Relaxed surfaces of Mg4Sb2O9 (P-1)

Miller indices refer to the conventional cell with roughly a = 5.2 Å, b = 5.6 Å, c = 11.7 Å, alpha = 98.2°, beta = 102.7°, gamma = 90.7°. A slab's termination, or an adsorbate's site, needn't be the most stable one. Unless it was free, the lattice is the bulk crystal's, which may come from another functional.

A (011) slab (24 Mg, 54 O and 12 Sb atoms), relaxed in r2SCAN:
90
Lattice="5.1793 0 0 2.516 13.428 0 0 0 27.8115" pbc="T T F"
Mg 2.42 1.634 7.666
Mg 5.121 6.009 7.847
Mg 2.358 10.388 7.791
O 0.567 1.511 7.992
O 0.866 4.375 8.042
O 5.682 10.631 8.036
O 3.448 3.146 8.052
O 3.231 6.059 8.145
O 6.095 7.585 8.094
O 3.327 8.825 8.062
O 3.298 12.072 8.127
O 5.816 13.383 8.137
Mg 5.034 8.961 9.001
Sb 5.035 0.135 9.073
Sb 2.489 4.472 9.066
Mg 5.074 3.092 9.321
Sb 2.454 7.591 9.299
Sb 4.964 11.886 9.289
O 1.657 5.957 10.284
O 6.666 8.993 10.306
O 6.705 12.134 10.286
O 4.013 13.39 10.279
O 4.37 1.381 10.407
O 1.68 3.181 10.354
O 3.991 4.526 10.371
O 4.121 7.648 10.371
O 4.236 10.466 10.359
Mg 2.51 1.575 11.161
Mg 4.968 6.054 11.313
Mg 2.421 10.471 11.278
Mg 5.066 9.001 11.826
Mg 2.425 4.588 11.861
Mg 4.954 0.037 12.026
O 3.095 0.265 12.739
O 5.777 4.626 12.729
O 5.905 7.375 12.733
O 6.062 10.502 12.749
O 0.821 1.65 12.823
O 3.245 2.91 12.827
O 3.418 6.07 12.791
O 3.184 9.118 12.824
O 3.131 11.83 12.754
Mg 4.937 11.926 13.604
Sb 5.013 3.174 13.685
Sb 2.422 7.475 13.695
Sb 2.415 1.459 14.126
Sb 2.343 10.585 14.117
Mg 5.008 6.135 14.207
O 4.184 1.723 14.984
O 1.428 2.982 14.989
O 6.76 8.942 14.988
O 6.527 11.991 15.02
O 1.652 0.007 15.082
O 4.334 4.367 15.072
O 1.635 6.231 15.057
O 3.883 7.559 15.063
O 4.04 10.685 15.079
Mg 2.475 4.596 15.785
Mg 5.004 0.045 15.95
Mg 4.879 9.06 15.986
Mg 2.345 7.589 16.533
Mg 4.977 12.007 16.498
Mg 4.919 3.057 16.65
O 3.438 0.106 17.441
O 3.059 3.251 17.404
O 5.824 10.412 17.44
O 0.569 1.451 17.457
O 5.932 4.67 17.533
O 3.24 5.926 17.526
O 5.709 7.594 17.453
O 3.279 9.067 17.505
O 3.109 12.103 17.527
Mg 2.355 1.541 18.49
Sb 4.981 6.174 18.522
Sb 2.312 10.469 18.512
Sb 4.939 0.161 18.745
Sb 2.394 4.497 18.739
Mg 4.911 9.1 18.81
O 4.129 4.677 19.674
O 1.468 5.988 19.684
O 6.618 9.235 19.75
O 3.85 10.476 19.718
O 6.714 12.001 19.666
O 1.383 0.258 19.769
O 3.981 1.486 19.759
O 1.682 3.122 19.819
O 4.263 7.43 19.776
Mg 2.407 7.672 20.02
Mg 4.824 12.051 19.964
Mg 5.009 2.998 20.146

A (010) slab (16 Mg, 36 O and 8 Sb atoms), relaxed in r2SCAN:
60
Lattice="5.1793 0 0 2.5849 11.4222 0 0 0 26.2257" pbc="T T F"
O 1.034 2.269 7.232
O 3.331 3.607 7.713
Mg 2.45 5.228 8.047
O 5.748 5.374 8.348
Sb 2.434 1.989 8.45
Mg 5.112 3.38 8.402
O 1.893 0.103 8.736
O 3.344 6.736 9.016
O 4.187 1.693 9.327
O 5.876 7.987 9.57
Mg 5.03 9.857 9.594
Mg 0.069 0.059 9.652
O 1.501 2.999 9.862
Sb 5.023 6.097 9.972
O 3.148 9.484 10.052
O 4.265 4.392 10.448
Sb 2.43 7.757 10.49
O 6.134 10.791 10.938
O 1.568 5.96 11.011
Mg 5.111 2.51 11.182
Mg 2.455 4.067 11.271
O 0.801 0.6 11.442
O 4.079 7.119 11.501
O 3.246 2.173 12.156
Sb 2.519 0.308 12.316
O 7.006 8.31 12.277
Mg 2.481 10.264 12.274
O 0.944 3.48 12.629
Mg 5.11 8.197 12.966
O 4.316 10.01 13.002
O 3.173 4.712 13.224
Mg 2.379 6.526 13.26
O 6.545 11.242 13.597
Sb 2.385 2.992 13.91
O 5.661 6.412 13.949
Mg 5.007 4.458 13.952
O 1.657 1.128 14.069
O 3.409 7.603 14.725
O 4.102 2.7 14.784
Mg 4.972 0.79 15.044
Mg 5.033 10.655 14.954
O 5.92 8.762 15.215
O 1.355 3.931 15.287
Sb 5.058 6.965 15.736
O 3.223 10.33 15.778
O 4.341 5.238 16.174
Sb 2.466 8.626 16.254
O 3.402 0.302 16.364
Mg 4.835 3.241 16.573
Mg 2.459 4.866 16.631
O 1.613 6.735 16.655
O 0.716 1.607 16.899
O 4.145 7.986 17.209
O 3.011 3.197 17.49
Sb 2.469 1.311 17.776
Mg 7.556 11.343 17.824
O 6.92 9.348 17.877
Mg 5.038 9.495 18.179
O 4.157 11.115 18.513
O 3.869 1.031 18.994
